Relaxed surfaces of Mo5C2 (C2/c)

Miller indices refer to the conventional cell with roughly a = 13.1 Å, b = 5.2 Å, c = 5.6 Å, beta = 104.5°. A slab's termination, or an adsorbate's site, needn't be the most stable one. Unless it was free, the lattice is the bulk crystal's, which may come from another functional.

A (100) slab (8 C and 20 Mo atoms), relaxed in r2SCAN:
28
Lattice="5.1883 0 0 0 5.5437 0 0 0 25.8681" pbc="T T F"
Mo 0.443 2.025 7.584
Mo 4.746 4.797 7.584
C 3.776 1.093 7.725
C 1.412 3.865 7.725
Mo 2.154 0.083 8.55
Mo 3.034 2.855 8.55
Mo 4.774 0.839 9.78
Mo 0.414 3.611 9.78
Mo 2.127 1.535 10.994
Mo 3.061 4.306 10.994
C 3.874 0.586 11.668
C 1.314 3.358 11.668
Mo 4.704 2.427 12.271
Mo 0.484 5.199 12.271
Mo 3.078 0.412 13.597
Mo 2.11 3.183 13.597
C 3.908 2.253 14.2
C 1.28 5.024 14.2
Mo 0.467 1.304 14.874
Mo 4.722 4.076 14.874
Mo 3.008 1.999 16.088
Mo 2.18 4.771 16.088
Mo 0.44 2.755 17.318
Mo 4.748 5.527 17.318
C 4.007 1.746 18.144
C 1.182 4.517 18.144
Mo 2.152 0.813 18.284
Mo 3.037 3.585 18.284

A (001) slab (8 C and 20 Mo atoms), relaxed in r2SCAN:
28
Lattice="5.1883 0 0 2.5942 6.5147 0 0 0 24.5823" pbc="T T F"
Mo 2.091 2.02 7.694
C 3.943 2.949 7.87
Mo 3.089 4.844 8.028
C 6.459 5.708 8.274
Mo 4.763 1.101 8.41
Mo 5.686 3.785 8.766
Mo 2.207 0.001 9.229
Mo 3.061 2.775 10.007
Mo 2.191 5.495 10.382
C 6.456 3.634 10.726
Mo 5.598 1.718 10.844
C 3.941 6.382 11.167
Mo 4.709 4.45 11.498
Mo 3.087 0.787 11.933
Mo 2.102 3.425 12.649
Mo 3.074 6.276 13.085
C 3.842 4.345 13.416
Mo 4.778 2.493 13.738
C 3.92 0.578 13.856
Mo 5.592 5.232 14.2
Mo 2.128 1.437 14.575
Mo 2.982 4.211 15.353
Mo 4.69 0.427 15.816
Mo 5.614 3.111 16.172
C 6.511 5.018 16.309
Mo 4.694 5.882 16.555
C 1.246 1.263 16.712
Mo 3.098 2.192 16.889

A (31-1) slab (16 C and 40 Mo atoms), relaxed in r2SCAN:
56
Lattice="7.5928 0 0 1.0704 7.776 0 0 0 26.6632" pbc="T T F"
Mo 0.215 1.496 7.476
Mo 3.811 4.919 8.083
C 0.88 3.196 8.19
C 4.625 3.033 8.255
Mo 2.731 2.174 8.431
Mo 7.443 6.236 8.379
Mo 6.537 3.774 8.711
C 3.48 0.327 8.908
C 7.177 0.291 8.883
Mo 2.646 7.269 8.931
Mo 5.322 1.236 9.192
Mo 1.602 4.599 9.532
Mo 5.239 6.3 9.686
Mo 0.466 1.855 10.171
Mo 4.139 3.659 10.391
Mo 7.963 7.051 10.789
Mo 2.953 0.982 10.965
Mo 6.817 4.35 11.282
C 1.146 5.247 11.515
C 4.935 5.27 11.517
Mo 3.035 6.188 11.631
Mo 5.628 1.621 11.901
C 3.748 2.532 12.119
C 7.521 2.533 12.096
Mo 1.822 3.426 12.266
Mo 5.725 6.879 12.618
Mo 0.766 0.739 12.812
Mo 4.538 4.103 13.229
Mo 8.173 5.892 13.434
Mo 3.282 1.48 13.852
Mo 6.986 3.116 14.045
Mo 3.296 6.569 14.397
C 1.37 7.463 14.544
C 5.19 7.462 14.567
Mo 6.012 0.598 14.762
Mo 2.083 3.807 15.032
C 3.972 4.748 15.148
C 7.776 4.725 15.146
Mo 5.894 5.645 15.381
Mo 1.095 1.237 15.698
Mo 4.747 2.944 15.874
Mo 0.979 6.336 16.272
Mo 3.581 0.364 16.492
Mo 7.472 3.695 16.977
Mo 3.516 5.396 17.132
Mo 6.318 0.983 17.471
Mo 2.472 2.725 17.732
C 0.568 1.892 17.755
C 4.463 1.928 17.78
Mo 6.174 6.221 17.952
Mo 1.317 0.045 18.233
Mo 5.268 3.758 18.284
C 8.086 6.962 18.408
C 4.238 6.799 18.473
Mo 1.306 5.076 18.58
Mo 3.833 0.723 19.187

A (11-1) slab (12 C and 30 Mo atoms), relaxed in r2SCAN:
42
Lattice="7.0122 0 0 3.2237 6.8745 0 0 0 25.3183" pbc="T T F"
Mo 7.125 2.61 7.458
Mo 4.94 1.464 7.694
Mo 2.065 1.235 8.144
C 3.515 2.743 8.294
C 5.134 6.024 8.331
Mo 3.101 6.234 8.482
Mo 7.135 5.907 8.797
C 7.052 3.863 9.125
Mo 4.933 4.067 9.063
C 5.376 0.414 9.386
Mo 2.111 3.736 9.477
Mo 6.866 1.831 9.872
Mo 3.898 1.6 10.275
Mo 4.98 6.692 10.529
Mo 9.114 6.164 11.063
Mo 6.897 4.434 11.245
Mo 4.002 4.207 11.627
Mo 1.736 2.289 12.052
C 3.808 2.2 12.272
C 5.447 5.587 12.257
Mo 5.885 2.018 12.542
Mo 3.662 0.154 12.776
C 8.963 6.847 13.047
C 7.323 3.46 13.062
Mo 4.023 6.758 13.267
Mo 8.769 4.84 13.691
Mo 5.874 4.613 14.073
Mo 3.656 2.883 14.255
Mo 7.791 2.355 14.789
Mo 5.648 0.572 15.044
Mo 2.681 0.341 15.447
Mo 3.647 5.311 15.842
C 4.17 1.758 15.932
C 5.718 5.184 16.194
Mo 7.838 4.98 16.255
Mo 5.636 3.14 16.522
Mo 2.657 2.813 16.837
C 7.636 3.023 16.988
C 9.255 6.304 17.024
Mo 0.47 0.938 17.174
Mo 4.606 0.708 17.624
Mo 5.646 6.437 17.86
